Relaxed structures: Si/Ge0.96875Sn0.03125 on Si0.95Ge0.05(001)

Each layer is strained to the substrate's lattice, and an alloy is one quasirandom cell.

Bulk Si, strained in its (001) plane (Si), relaxed in r2SCAN+rVV10:
{"group": "I4_1/amd", "origin": 2, "cell": {"a": 3.849, "c": 5.422}, "sites": [["Si", "4a", 0, 0.25, 0.875]]}

Bulk Ge0.96875Sn0.03125, strained in its (001) plane (Ge0.96875Sn0.03125), relaxed in r2SCAN+rVV10:
{"group": "Pmm2", "cell": {"a": 7.698, "b": 7.698, "c": 11.709}, "sites": [["Ge", "1a", 0, 0, 0.1878], ["Ge", "1a", 0, 0, 0.6862], ["Ge", "1b", 0, 0.5, 0.1875], ["Ge", "1b", 0, 0.5, 0.6874], ["Ge", "1c", 0.5, 0, 0.1875], ["Ge", "1d", 0.5, 0.5, 0.1872], ["Ge", "1d", 0.5, 0.5, 0.6889], ["Ge", "2e", 0.2394, 0, 0.5551], ["Ge", "2e", 0.2498, 0, 0.0628], ["Ge", "2f", 0.2478, 0.5, 0.0643], ["Ge", "2f", 0.2504, 0.5, 0.5631], ["Ge", "2g", 0, 0.2497, 0.8119], ["Ge", "2g", 0, 0.2522, 0.3107], ["Ge", "2h", 0.5, 0.2502, 0.3122], ["Ge", "2h", 0.5, 0.2606, 0.8199], ["Ge", "4i", 0.2473, 0.2518, 0.9396], ["Ge", "4i", 0.2482, 0.2527, 0.4354], ["Sn", "1c", 0.5, 0, 0.6876]]}

A superlattice of the two layers (47 Ge, 48 Si and 1 Sn atoms), relaxed in r2SCAN:
96
Lattice="7.6976 0 0 0 7.6976 0 0 0 33.8281" pbc="T T T"
Si 3.85 0 0.673
Si 7.696 0 0.673
Si 3.853 3.849 0.68
Si 7.693 3.849 0.68
Si 1.924 0 2.023
Si 5.773 0 2.027
Si 1.924 3.849 2.026
Si 5.773 3.849 2.033
Si 1.924 1.924 3.383
Si 5.773 1.923 3.386
Si 1.924 5.774 3.383
Si 5.773 5.775 3.386
Si 0.001 1.924 4.74
Si 3.848 1.924 4.74
Si 0.001 5.774 4.74
Si 3.848 5.774 4.74
Si 0 0 6.096
Si 3.848 0 6.096
Si 0 3.849 6.096
Si 3.849 3.849 6.096
Si 1.924 0 7.452
Si 5.773 0 7.452
Si 1.924 3.849 7.452
Si 5.773 3.849 7.452
Si 1.924 1.924 8.808
Si 5.773 1.924 8.809
Si 1.924 5.774 8.808
Si 5.773 5.773 8.809
Si 0.001 1.924 10.164
Si 3.848 1.924 10.164
Si 0.001 5.774 10.164
Si 3.848 5.774 10.164
Si 0.001 0 11.522
Si 3.848 0 11.522
Si 0.001 3.849 11.518
Si 3.847 3.849 11.518
Si 1.924 0 12.88
Si 5.773 0 12.877
Si 1.924 3.849 12.876
Si 5.773 3.849 12.869
Si 1.924 1.926 14.236
Si 5.773 1.929 14.229
Si 1.924 5.771 14.236
Si 5.773 5.769 14.229
Si 3.853 1.929 15.583
Si 7.694 1.929 15.583
Si 3.853 5.768 15.583
Si 7.694 5.768 15.583
Ge 3.86 0 16.972
Ge 7.686 0 16.972
Ge -0.001 3.849 16.993
Ge 3.85 3.849 16.993
Ge 1.924 0 18.403
Ge 5.773 0 18.451
Ge 1.924 3.849 18.456
Ge 5.773 3.849 18.459
Ge 1.924 1.895 19.878
Ge 5.773 1.922 19.915
Ge 1.924 5.802 19.878
Ge 5.773 5.776 19.915
Ge 0.018 1.9 21.353
Ge 3.831 1.9 21.353
Ge 0.018 5.798 21.353
Ge 3.831 5.798 21.353
Ge 0.084 3.849 22.756
Ge 3.765 3.849 22.756
Ge 3.85 0 22.855
Ge 7.696 0 22.855
Ge 1.924 0 24.315
Ge 5.773 0 24.33
Ge 1.924 3.849 24.298
Sn 5.773 3.849 24.314
Ge 1.924 1.926 25.774
Ge 1.924 5.771 25.774
Ge 5.773 1.841 25.872
Ge 5.773 5.857 25.872
Ge 0.024 1.907 27.276
Ge 3.825 1.907 27.276
Ge 0.024 5.791 27.276
Ge 3.825 5.791 27.276
Ge 0.002 3.849 28.715
Ge 3.846 3.849 28.715
Ge 0.029 0 28.752
Ge 3.82 0 28.752
Ge 1.924 0 30.228
Ge 5.773 0 30.176
Ge 1.924 3.849 30.181
Ge 5.773 3.849 30.174
Ge 5.773 1.925 31.634
Ge 5.773 5.773 31.634
Ge 1.924 1.936 31.655
Ge 1.924 5.762 31.655
Ge 3.854 1.929 33.105
Ge 7.693 1.929 33.105
Ge 3.854 5.769 33.105
Ge 7.693 5.769 33.105
